Relaxed crystal structures

K2Ag2US4 (C2/m), relaxed in r2SCAN:
{"group": "C2/m", "cell": {"a": 14.337, "b": 4.156, "c": 9.178, "beta": 127.07}, "sites": [["K", "4i", 0.3671, 0, 0.2857], ["Ag", "4i", 0.3131, 0, 0.6283], ["U", "2a", 0, 0, 0], ["S", "4i", 0.0739, 0, 0.3569], ["S", "4i", 0.3526, 0, 0.9349]]}

KAg (Pm-3m), relaxed in r2SCAN:
{"group": "Pm-3m", "cell": {"a": 4.046}, "sites": [["K", "1a", 0, 0, 0], ["Ag", "1b", 0.5, 0.5, 0.5]]}

KUS2 (R-3m), relaxed in r2SCAN:
{"group": "R-3m", "cell": {"a": 4.117, "c": 22.236}, "sites": [["K", "3a", 0, 0, 0], ["U", "3b", 0, 0, 0.5], ["S", "6c", 0, 0, 0.2364]]}

KUS3 (Pnma), relaxed in r2SCAN:
{"group": "Pnma", "cell": {"a": 7.277, "b": 10.305, "c": 7.24}, "sites": [["K", "4c", 0.0318, 0.25, 0.9941], ["U", "4b", 0, 0, 0.5], ["S", "4c", 0.4937, 0.25, 0.055], ["S", "8d", 0.2854, 0.0284, 0.7143]]}

K2US4 (I4/mmm), relaxed in r2SCAN:
{"group": "I4/mmm", "cell": {"a": 5.164, "c": 15.827}, "sites": [["K", "4e", 0, 0, 0.3573], ["U", "2a", 0, 0, 0], ["S", "4c", 0, 0.5, 0], ["S", "4e", 0, 0, 0.1543]]}

AgUS3 (R3c), relaxed in r2SCAN:
{"group": "R3c", "cell": {"a": 6.548, "c": 18.753}, "sites": [["Ag", "6a", 0, 0, 0.28], ["U", "6a", 0, 0, -0.0376], ["S", "18b", 0.0208, 0.3352, 0.0456]]}

AgUS3 (R-3), relaxed in r2SCAN:
{"group": "R-3", "cell": {"a": 6.816, "c": 17.735}, "sites": [["Ag", "6c", 0, 0, 0.3577], ["U", "6c", 0, 0, 0.1619], ["S", "18f", 0.3211, 0.0173, 0.2476]]}

KUS3 (Pnma), relaxed in HSEsol:
{"group": "Pnma", "cell": {"a": 7.193, "b": 10.178, "c": 7.155}, "sites": [["K", "4c", 0.03, 0.25, 0.9941], ["U", "4b", 0, 0, 0.5], ["S", "4c", 0.493, 0.25, 0.0539], ["S", "8d", 0.2841, 0.0276, 0.7158]]}

AgUS3 (C2/m), relaxed in r2SCAN:
{"group": "C2/m", "cell": {"a": 13.002, "b": 4.037, "c": 10.393, "beta": 114.39}, "sites": [["Ag", "4i", 0.405, 0, 0.2009], ["U", "2a", 0, 0, 0], ["U", "2c", 0, 0, 0.5], ["S", "4i", 0.044, 0, 0.2719], ["S", "4i", 0.3555, 0, 0.9439], ["S", "4i", 0.3568, 0, 0.4074]]}

AgUS3 (Pnma), relaxed in r2SCAN:
{"group": "Pnma", "cell": {"a": 6.931, "b": 9.782, "c": 6.653}, "sites": [["Ag", "4c", 0.1271, 0.25, 0.8974], ["U", "4b", 0, 0, 0.5], ["S", "4c", 0.4392, 0.25, 0.1325], ["S", "8d", 0.3302, 0.0705, 0.6602]]}

KUS3 (Cmcm), relaxed in r2SCAN:
{"group": "Cmcm", "cell": {"a": 4.002, "b": 13.367, "c": 10.036}, "sites": [["K", "4c", 0, 0.7411, 0.25], ["U", "4a", 0, 0, 0], ["S", "4c", 0, 0.0536, 0.25], ["S", "8f", 0, 0.377, 0.0469]]}

KUS3 (I4/mcm), relaxed in r2SCAN:
{"group": "I4/mcm", "cell": {"a": 7.218, "c": 10.448}, "sites": [["K", "4b", 0, 0.5, 0.25], ["U", "4c", 0, 0, 0], ["S", "4a", 0, 0, 0.25], ["S", "8h", 0.1999, 0.6999, 0]]}

KUS3 (Pnma), relaxed in r2SCAN:
{"group": "Pnma", "cell": {"a": 9.16, "b": 4.075, "c": 14.794}, "sites": [["K", "4c", 0.4439, 0.25, 0.8199], ["U", "4c", 0.1733, 0.25, 0.057], ["S", "4c", 0.2773, 0.25, 0.2084], ["S", "4c", 0.1748, 0.25, 0.4954], ["S", "4c", 0.0133, 0.25, 0.9024]]}

KUS3 (P63/mmc), relaxed in r2SCAN:
{"group": "P6_3/mmc", "cell": {"a": 7.361, "c": 12.795}, "sites": [["K", "2a", 0, 0, 0], ["K", "2c", "1/3", "2/3", 0.25], ["U", "4f", "1/3", "2/3", 0.615], ["S", "6g", 0.5, 0, 0], ["S", "6h", 0.822, 0.644, 0.25]]}
